Relaxed structures: amorphous Co40Fe30B20Nb10

A learned potential made each cell by melting and quenching, and DFT then relaxed it at 0 K.

A cell of the glass, with its volume free (20 B, 40 Co, 30 Fe and 10 Nb atoms), relaxed in r2SCAN:
100
Lattice="10.2547 0 0 0 10.2547 0 0 0 10.2547" pbc="T T T"
Nb 3.561 1.22 0.016
Fe 8.847 1.152 0.022
Co 7.724 3.709 0.063
B 1.362 2.708 0.242
Nb 7.588 9.048 0.169
Co 3.759 8.308 0.308
B 2.056 9.635 0.323
Fe 1.022 4.915 0.382
Co 3.558 5.547 0.471
B 5.263 9.92 0.582
Fe 6.081 5.12 0.939
Fe 9.907 7.354 0.939
B 7.528 2.154 1.235
Co 4.779 3.219 1.31
B 5.053 6.879 1.302
B 6.884 7.073 1.262
Fe 9.75 3.169 1.532
B 9.468 9.56 1.595
Nb 0.998 0.97 1.698
Fe 2.517 3.495 1.698
Co 1.839 6.366 1.964
Co 1.35 8.653 1.985
Co 5.842 8.655 2.08
Fe 3.41 9.842 2.064
Nb 5.704 1.058 2.346
Nb 8.595 5.468 2.261
Fe 8.631 1.211 2.643
Fe 6.907 3.555 2.554
Co 3.717 7.501 2.644
Fe 8.2 8.178 2.773
Co 0.714 4.663 2.87
Fe 4.273 5.17 2.879
Co 3.292 1.779 3.098
Co 6.255 6.432 3.09
Co 0.096 7.22 3.612
Co 9.948 9.815 3.609
Co 4.879 3.167 3.993
B 2.618 8.565 3.978
Co 4.559 9.512 3.992
Co 7.143 10.036 4.041
Co 1.968 0.208 4.118
Fe 0.807 2.373 4.116
Co 2.563 3.992 4.054
B 6.263 8.189 4.072
Co 8.893 3.495 4.19
Fe 7.04 2.092 4.482
Co 8.407 6.228 4.641
Fe 2.129 6.416 4.641
Fe 6.712 4.537 4.843
Co 4.263 7.356 4.878
Co 0.193 5.034 4.981
Co 5.075 1.021 5.231
Fe 9.193 1.171 5.285
Co 1.061 8.642 5.333
Nb 8.634 8.613 5.434
Co 6.361 6.697 5.508
Fe 4.277 5.07 5.612
Fe 3.184 2.293 5.864
Fe 6.039 9.031 6.005
B 8.591 4.822 6.081
B 7.923 3.077 6.178
Co 5.714 2.983 6.346
Fe 2.047 4.385 6.336
Nb 3.331 9.565 6.271
Co 1.091 0.924 6.357
Fe 7.08 0.837 6.636
Co 9.941 3.321 6.612
Nb 10.125 6.691 6.873
Co 2.414 7.14 6.977
Co 4.82 7.259 7.145
B 4.068 3.75 7.339
Co 5.878 5.044 7.372
B 1.296 2.567 7.536
Fe 0.519 9.162 7.557
Nb 7.369 7.08 7.727
B 2.666 1.235 7.773
Co 9.324 1.176 7.804
Co 4.663 1.577 7.855
Fe 8.408 9.277 7.853
Co 7.295 2.71 8.196
Co 8.609 4.805 8.172
Fe 1.117 5.002 8.309
Co 3.578 5.53 8.283
Nb 5.452 9.444 8.57
Co 2.581 9.516 8.639
B 7.458 0.587 8.71
B 3.663 7.674 8.684
Fe 2.647 3.273 8.908
Fe 1.102 1.102 9.132
B 6.792 5.043 9.106
B 9.34 7.84 9.05
Fe 10.05 3.1 9.164
B 9.884 6.193 9.247
Fe 5.098 3.722 9.286
Co 5.51 6.752 9.504
Fe 1.564 7.329 9.477
Fe 6.224 1.511 10.024
Co 0.098 9.426 9.983
Co 7.993 6.337 10.06
B 9.317 4.841 10.245

A cell of the glass, with its volume free (20 B, 40 Co, 30 Fe and 10 Nb atoms), relaxed in r2SCAN:
100
Lattice="10.2517 0 0 0 10.2517 0 0 0 10.2517" pbc="T T T"
Fe 8.354 8.11 0.007
Co 9.513 0.004 0.114
Co 0.889 5.511 0.102
Fe 6.968 1.03 0.393
Co 6.525 6.007 0.439
Co 8.962 2.475 0.461
Fe 8.784 5.097 0.49
Fe 6.035 8.381 0.462
Fe 4.554 2.728 1.006
Co 4.292 6.527 0.964
B 9.872 6.89 0.953
Fe 1.595 10.172 1.047
Co 4.67 0.315 1.099
Fe 6.859 3.544 1.166
Co 2.389 2.139 1.387
Co 3.006 4.672 1.4
Fe 0.603 3.589 1.509
B 8.66 0.599 1.796
Nb 1.917 7.217 1.896
B 8.884 3.856 2.118
Co 8 7.058 2.075
B 3.065 9.259 2.127
Co 6.992 9.683 2.242
Co 5.23 4.652 2.376
Nb 9.691 8.772 2.468
Co 0.231 1.195 2.585
Fe 9.924 5.742 2.638
Fe 5.815 6.859 2.655
Fe 7.981 2.193 2.753
Co 4.841 8.911 2.833
Fe 5.72 1.772 2.951
B 1.63 2.695 3.269
Nb 3.302 0.906 3.38
Co 3.521 3.477 3.446
Co 1.553 4.795 3.367
Nb 7.621 5.014 3.61
Co 1.549 9.378 3.557
Co 3.544 6.138 3.727
Fe 8.244 0.249 4.072
B 9.1 6.965 4.128
Fe 7.185 8.106 4.184
B 0.07 0.195 4.381
Nb 9.829 3.064 4.406
Fe 1.204 7.043 4.444
B 5.008 7.688 4.458
Co 5.717 3.546 4.6
Co 1.495 1.496 5.039
Co 5.739 5.949 5.035
Co 3.493 8.788 4.955
Nb 5.598 0.163 5.062
Co 7.518 2.199 5.097
Co 9.553 8.679 5.102
B 4.063 4.668 5.229
Co 9.808 5.307 5.22
Co 1.981 4.166 5.52
Fe 3.895 2.535 5.606
B 3.374 0.51 5.793
B 7.726 9.2 5.965
Fe 9.389 0.872 6.097
Fe 8.073 6.956 6.133
Nb 1.448 9.397 6.209
Fe 7.561 4.376 6.258
Co 5.698 8.215 6.287
B 6.034 2.483 6.427
Nb 3.443 6.666 6.373
Co 0.343 6.981 6.639
B 8.43 2.547 6.911
B 6.053 6.325 6.932
Co 5.313 4.375 6.99
Fe 7.094 0.55 7.176
Co 0.386 2.852 7.192
B 9.139 5.458 7.164
Fe 2.349 1.579 7.424
Fe 3.838 9.373 7.446
Co 4.728 1.468 7.541
Co 3.15 4.089 7.521
B 0.386 0.857 7.757
Nb 9.387 9.067 7.815
Fe 0.985 5.082 7.862
Co 1.914 7.613 8.176
Fe 7.007 8.129 8.188
Co 7.252 5.771 8.34
Co 8.833 3.944 8.438
Co 8.839 1.409 8.543
Fe 6.697 2.689 8.586
Fe 4.924 7.022 8.631
Co 1.56 9.901 8.816
Co 9.5 6.587 8.85
Co 5.56 9.933 8.973
B 7.706 9.949 9.159
Fe 2.931 5.929 9.357
Fe 4.998 4.45 9.538
Co 3.273 1.135 9.567
B 5.203 1.62 9.587
Fe 2.349 3.461 9.582
B 0.16 3.712 9.574
B 7.224 4.323 9.622
Co 0.776 1.76 9.674
Fe 0.631 8.206 10.056
Nb 3.443 8.675 10.108

A cell of the glass, with its volume free (20 B, 40 Co, 30 Fe and 10 Nb atoms), relaxed in r2SCAN:
100
Lattice="10.2408 0 0 0 10.2408 0 0 0 10.2408" pbc="T T T"
Nb 7.928 6.218 0.065
B 9.533 0.14 0.176
Co 4.357 4.654 0.205
Co 2.052 3.514 0.334
B 10.191 6.837 0.299
Fe 6.189 8.539 0.296
B 3.96 2.643 0.596
Co 9.086 8.489 0.626
Fe 8.027 3.649 0.766
B 2.984 7.175 0.988
Fe 3.564 9.096 0.969
Co 4.884 0.893 1.244
Co 0.263 4.892 1.277
Co 5.07 6.712 1.287
Fe 7.451 0.222 1.587
Co 2.379 1.533 1.596
Fe 0.908 9.914 1.568
Nb 9.889 2.126 1.669
Fe 5.824 3.224 1.651
Co 1.169 7.569 1.704
Co 2.716 5.443 1.867
Co 7.308 7.755 2.257
Fe 7.041 5.222 2.362
Fe 9.286 6.355 2.422
Co 3.726 3.279 2.532
B 4.8 5.039 2.476
Co 5.369 8.993 2.583
B 9.161 4.199 2.849
Fe 7.643 2.712 2.917
Fe 3.24 10.136 3.049
Co 3.395 7.536 3.056
Nb 1.335 3.758 3.365
Nb 9.417 8.731 3.362
Co 0.931 1.006 3.579
Nb 5.463 1.264 3.634
Co 8.494 0.706 3.7
B 2.735 1.848 3.677
Co 1.206 6.316 3.702
Fe 5.646 6.681 3.705
Co 5.725 4.071 4.122
Fe 3.445 5.322 4.098
Fe 1.685 8.738 4.072
B 7.892 4.348 4.167
Co 7.982 6.662 4.435
Fe 6.963 9.041 4.364
Fe 9.506 2.74 4.602
Co 9.709 5.086 4.805
Fe 3.634 3.095 5.028
Fe 4.507 9.029 4.989
B 4.195 6.953 5.103
Fe 7.237 2.493 5.201
B 2.397 6.961 5.33
Co 2.922 0.637 5.358
Nb 0.148 0.043 5.626
Co 0.237 7.291 5.673
Co 1.363 2.468 5.777
Co 5.303 1.047 5.941
Fe 7.908 0.449 5.982
Co 1.836 4.89 6.055
Fe 4.638 5.078 6.136
B 5.522 3.141 6.151
Fe 7.356 4.537 6.326
Nb 6.364 7.047 6.326
B 8.714 6.355 6.358
Co 8.568 8.46 6.373
Co 2.172 8.814 6.366
Co 6.175 9.407 6.881
Fe 3.919 7.303 7.069
Fe 3.768 2.249 7.232
Co 9.78 4.791 7.161
B 0.375 8.627 7.297
Nb 9.329 2.182 7.416
Co 3.92 9.844 7.494
Co 1.561 0.644 7.554
Co 6.729 2.047 7.562
Fe 1.664 6.873 7.566
B 7.947 6.014 7.909
B 7.58 0.189 8.049
Co 1.699 3.089 8.088
Co 5.356 3.996 8.075
B 1.162 5.017 8.203
Fe 3.281 5.079 8.235
B 5.398 8.258 8.353
Co 9.474 9.901 8.35
Fe 9.696 7.111 8.458
Co 7.491 8.214 8.555
Co 7.743 4.037 8.656
Co 5.855 6.215 8.849
B 3.693 3.18 9.142
Co 5.857 0.109 9.159
Fe 3.791 7.426 9.395
Nb 3.189 0.925 9.483
Fe 10.071 3.8 9.485
Nb 1.348 8.794 9.462
Co 0.629 1.392 9.645
Fe 8.207 1.643 9.646
Co 5.785 2.452 9.74
B 7.918 9.81 9.769
Fe 1.76 5.999 9.95
B 6.309 4.516 10.071

A cell of the glass, with its volume free (20 B, 40 Co, 30 Fe and 10 Nb atoms), relaxed in r2SCAN:
100
Lattice="10.2405 0 0 0 10.2405 0 0 0 10.2405" pbc="T T T"
Fe 1.226 4.428 0.044
Co 2.986 6.013 0.156
Fe 6.426 7.825 0.31
Co 7.38 1.776 0.385
Nb 9.554 8.049 0.425
B 2.018 2.512 0.796
B 3.372 9.809 0.928
Co 5.604 10.039 0.855
Fe 1.258 0.562 0.988
Co 9.51 5.469 1.105
B 1.173 6.273 1.057
Fe 9.111 0.248 1.241
Fe 1.967 8.218 1.179
Nb 9.986 2.725 1.334
Co 7.557 4.12 1.341
Co 3.661 1.497 1.388
B 7.621 8.98 1.436
Nb 5.189 5.743 1.452
Fe 5.628 2.802 1.859
Co 3.033 3.904 1.95
Fe 7.813 6.749 2.178
Co 4.155 8.3 2.237
B 0.411 9.355 2.28
Co 7.128 0.444 2.505
Co 0.87 4.732 2.618
Co 2.772 6.232 2.65
B 8.951 4.243 2.832
Fe 0.477 7.256 2.784
Co 2.48 9.934 2.782
Fe 1.855 2.208 3.043
Fe 8.01 2.416 3.1
Fe 6.261 8.494 3.085
B 4.006 2.293 3.282
Fe 6.76 4.785 3.337
Fe 8.855 8.726 3.331
Co 4.926 0.399 3.384
Co 9.7 0.749 3.45
Co 4.384 4.404 3.631
B 2.487 7.911 3.664
Fe 9.376 5.797 3.948
Fe 4.836 6.667 4.088
Co 6.037 2.438 4.247
Co 10.194 3.075 4.264
Co 0.979 9.223 4.436
B 0.972 1.21 4.653
Co 2.067 4.699 4.665
Co 3.812 9.024 4.707
Co 7.483 10.123 4.697
Co 2.887 0.854 4.789
Fe 8.17 4.058 5.088
Nb 7.377 6.871 5.071
Fe 0.845 6.817 5.193
Co 5.851 4.701 5.484
Co 3.038 6.967 5.543
Nb 3.824 2.905 5.623
B 0.238 4.579 5.589
Co 5.892 8.753 5.712
Co 8.06 1.844 5.829
B 3.905 5.255 5.775
Co 9.318 8.288 5.851
Fe 9.93 0.341 6.041
Co 5.608 0.852 6.109
B 6.183 2.87 6.321
Fe 1.247 2.239 6.47
Co 9.25 5.844 6.474
Co 5.353 6.705 6.729
B 4.051 8.464 6.67
Fe 1.728 8.698 6.76
Fe 3.149 0.567 7.142
Co 9.479 3.427 7.062
Fe 7.646 9.967 7.153
Nb 1.823 4.77 7.413
B 0.099 7.195 7.392
Co 4.53 4.443 7.58
Nb 7.208 4.715 7.553
B 1.106 0.403 7.653
B 3.055 2.759 7.739
Fe 3.324 6.856 7.93
Fe 5.025 2.094 8.01
Fe 7.333 1.981 8.056
Nb 7.791 7.491 8.063
Co 9.886 9.084 8.15
B 3.458 8.98 8.205
Co 5.538 8.995 8.212
B 0.286 3.414 8.747
Co 9.745 5.56 8.793
Nb 9.596 1.162 8.981
B 6.064 0.592 9.143
Co 1.728 2.081 9.053
Fe 5.35 6.136 9.097
Fe 1.281 7.17 9.138
Fe 1.783 9.6 9.305
Co 3.951 0.421 9.397
Fe 8.642 3.627 9.536
Co 7.678 9.724 9.58
Co 6.181 3.745 9.688
Nb 3.743 3.622 9.841
Co 7.578 5.844 9.995
Fe 4.003 8.142 10.03
B 5.267 1.816 10.217
